Relaxed structures from a DFT study of the gas-phase reaction Hf(N(CH3)2)3Cp + Si(NH2)4 → Hf(NHSi(NH2)3)(N(CH3)2)2Cp + HN(CH3)2; second reactant: a molecular model of an amino group, surface modeled: silicon nitride

They can include metastable forms and fragments. Learned potentials proposed many of the starting structures.

A free molecule (9 C, 24 H, 1 Hf, 6 N and 1 Si atoms, singlet), relaxed in ωB97X-D3(BJ):
41
pbc="F F F"
Hf -0.266 0.055 -0.143
C -1.043 2.592 -2.066
H -1.232 3.6 -1.642
H -0.604 2.748 -3.073
H -2.017 2.105 -2.208
N -0.17 1.81 -1.223
C 1.107 2.489 -1.069
H 1.825 1.871 -0.506
H 1.003 3.448 -0.522
H 1.569 2.718 -2.05
C 1.621 -0.515 -2.611
H 1.464 0.565 -2.711
H 1.136 -1.003 -3.483
H 2.71 -0.714 -2.703
N 1.092 -1.01 -1.353
C 1.286 -2.445 -1.298
H 2.361 -2.727 -1.276
H 0.851 -2.952 -2.186
H 0.807 -2.893 -0.415
C -2.541 -0.309 0.934
H -2.684 0.05 1.952
C -2.078 -1.595 0.548
H -1.824 -2.413 1.221
C -2.02 -1.639 -0.867
H -1.689 -2.483 -1.471
C -2.435 -0.378 -1.356
H -2.48 -0.09 -2.406
C -2.762 0.442 -0.243
H -3.101 1.476 -0.281
N 0.38 1.105 1.609
H 0.276 2.09 1.794
Si 0.766 -0.05 2.757
N -0.335 -0.65 3.943
H -1.241 -0.992 3.66
H -0.407 -0.153 4.819
N 2.173 0.315 3.656
H 2.888 0.914 3.278
H 2.499 -0.253 4.42
N 0.836 -1.372 1.566
H 0.536 -2.283 1.885
H 1.741 -1.474 1.121

The products' complex (11 C, 31 H, 1 Hf, 7 N and 1 Si atoms, singlet), relaxed in ωB97X-D3(BJ):
51
pbc="F F F"
Hf -0.223 -0.402 0.368
C 0.784 -3.061 1.596
H 0.351 -3.2 2.613
H 0.038 -3.414 0.872
H 1.665 -3.734 1.538
N 1.143 -1.681 1.34
C 2.116 -1.254 2.32
H 2.379 -0.194 2.19
H 3.054 -1.845 2.26
H 1.744 -1.37 3.364
C -0.052 0.729 -2.731
H 0.997 0.681 -2.416
H -0.349 -0.249 -3.133
H -0.161 1.483 -3.533
N -0.9 1.044 -1.574
C -2.306 1.053 -1.987
H -2.634 0.019 -2.174
H -2.938 1.485 -1.202
H -2.458 1.64 -2.911
C -1.965 -2.689 -1.169
H -1.835 -3.752 -0.875
H -2.254 -2.693 -2.242
H -2.817 -2.291 -0.6
N -0.771 -1.915 -0.935
C 0.351 -2.442 -1.691
H 0.152 -2.454 -2.782
H 0.602 -3.479 -1.392
H 1.258 -1.837 -1.526
C -2.017 1.149 1.325
H -2.204 2.103 0.834
C -1.067 0.914 2.353
H -0.386 1.647 2.787
C -1.153 -0.453 2.72
H -0.543 -0.952 3.471
C -2.143 -1.062 1.915
H -2.422 -2.116 1.938
C -2.676 -0.074 1.051
H -3.46 -0.229 0.312
N 3.111 2.863 1.014
H 3.143 2.406 1.911
H 3.561 3.765 1.03
Si 1.852 2.506 -0.105
N 1.451 0.867 0.072
H -0.643 1.973 -1.229
H 2.286 0.302 0.193
N 0.331 3.369 0.003
H -0.184 3.255 0.866
H 0.391 4.355 -0.213
N 2.477 3.136 -1.589
H 3.431 2.923 -1.837
H 1.893 3.174 -2.41

The reactants' complex (11 C, 31 H, 1 Hf, 7 N and 1 Si atoms, singlet), relaxed in ωB97X-D3(BJ):
51
pbc="F F F"
Hf -0.22 -0.31 -0.524
C -0.826 2.515 -1.963
H -0.78 2.705 -3.057
H -1.862 2.246 -1.716
H -0.623 3.49 -1.469
N 0.111 1.497 -1.547
C 1.461 1.943 -1.827
H 1.577 2.242 -2.889
H 1.752 2.833 -1.222
H 2.188 1.144 -1.629
C 2.461 -2.07 -0.665
H 2.461 -3.146 -0.94
H 2.381 -2.007 0.43
H 3.468 -1.682 -0.934
N 1.412 -1.335 -1.332
C 1.617 -1.343 -2.764
H 1.5 -2.354 -3.212
H 2.638 -0.996 -3.024
H 0.915 -0.663 -3.272
C -2.156 0.42 2.2
H -2.209 -0.637 2.492
H -2.269 1.005 3.132
H -3.033 0.649 1.572
N -0.902 0.743 1.518
C -0.877 2.207 1.411
H -1.771 2.569 0.876
H -0.014 2.57 0.844
H -0.868 2.69 2.407
C -1.482 -1.697 -2.315
H -0.89 -2.157 -3.102
C -2.038 -0.4 -2.34
H -1.947 0.315 -3.156
C -2.711 -0.186 -1.111
H -3.259 0.711 -0.822
C -2.575 -1.365 -0.336
H -3.009 -1.537 0.645
C -1.803 -2.29 -1.072
H -1.495 -3.282 -0.742
N -0.024 -1.608 1.5
H -0.952 -1.913 1.748
H 0.599 -2.405 1.518
Si 0.681 -0.148 2.306
N 2.143 -1.077 2.824
H 2.935 -0.519 3.122
H 1.991 -1.782 3.536
N 0.332 0.545 3.842
H 0.926 0.374 4.635
H -0.414 1.19 4.042
N 1.512 0.557 0.897
H 2.438 0.194 0.726
H 1.512 1.555 0.757
